Relaxed point defects in BaRu2O6 (P-31m)

Each is one defect in a periodic cell, named by the atoms that it adds and removes. Nearby atoms may have rearranged, and its site needn't be the most stable one. Unless it was free, the lattice is the bulk crystal's, which may come from another functional.

One O vacancy (Ba8O47Ru16), relaxed in r2SCAN:
71
Lattice="0 0 11.2717 -5.2478 -9.0895 11.2717 5.2478 -9.0895 -11.2717" pbc="T T T"
Ba 5.213 -9.091 -5.606
O 2.084 -9.092 -3.848
Ru 2.663 -10.611 -2.786
Ru 2.662 -7.572 -2.786
O 1.013 -16.395 -1.731
O 1.041 -10.825 -1.742
O 3.294 -9.092 -1.728
O 1.04 -7.358 -1.742
O 1.013 -1.789 -1.731
Ba 0.042 -9.092 0.01
Ba 2.597 -4.502 0.042
O -0.577 -13.673 1.729
O -0.577 -4.511 1.73
O 1.621 -11.885 1.763
O 4.216 -10.771 1.754
O 1.957 -9.092 1.823
O 4.216 -7.412 1.753
O 1.62 -6.3 1.763
Ru 0.023 -15.22 2.758
Ru -0.001 -12.162 2.828
Ru 2.608 -10.611 2.838
Ru 2.607 -7.572 2.837
Ru -0.003 -6.022 2.829
Ru 0.024 -2.964 2.759
O 0.679 -13.714 3.794
O 0.68 -4.47 3.794
O -1.58 -15.391 3.856
O -1.557 -11.947 3.912
O 1.02 -10.909 3.917
O 3.185 -9.092 3.922
O 1.02 -7.276 3.917
O -1.554 -6.239 3.915
O -1.58 -2.793 3.857
Ba 2.623 -13.589 5.634
Ba 2.623 -4.596 5.635
Ba 0.099 -9.091 5.655
O -0.986 -16.405 7.413
O -0.581 -13.603 7.398
O 1.628 -11.852 7.406
O -0.999 -10.794 7.437
O -3.257 -9.092 7.446
O -1 -7.39 7.437
O 1.628 -6.332 7.406
O -0.581 -4.58 7.398
O -0.985 -1.778 7.413
Ru 0.018 -15.117 8.466
Ru 0.016 -12.09 8.467
Ru -2.624 -10.606 8.481
Ru -2.625 -7.578 8.481
Ru 0.015 -6.093 8.467
Ru 0.018 -3.067 8.466
O -1.601 -15.347 9.52
O 0.628 -13.606 9.513
O -1.594 -11.876 9.533
O -1.595 -6.308 9.532
O 0.627 -4.578 9.513
O -1.6 -2.837 9.52
O -2.066 -9.092 9.581
Ba -5.185 -9.092 11.266
Ba -2.649 -4.592 11.313
O -3.662 -11.679 12.932
O -3.663 -6.503 12.931
O -1.007 -10.811 13.063
O -1.009 -7.371 13.061
Ru -2.589 -10.533 14.134
Ru -2.592 -7.653 14.129
O -4.238 -10.742 15.093
O -4.24 -7.443 15.09
O -1.989 -9.092 15.249
O -3.61 -11.902 18.689
O -3.61 -6.283 18.688
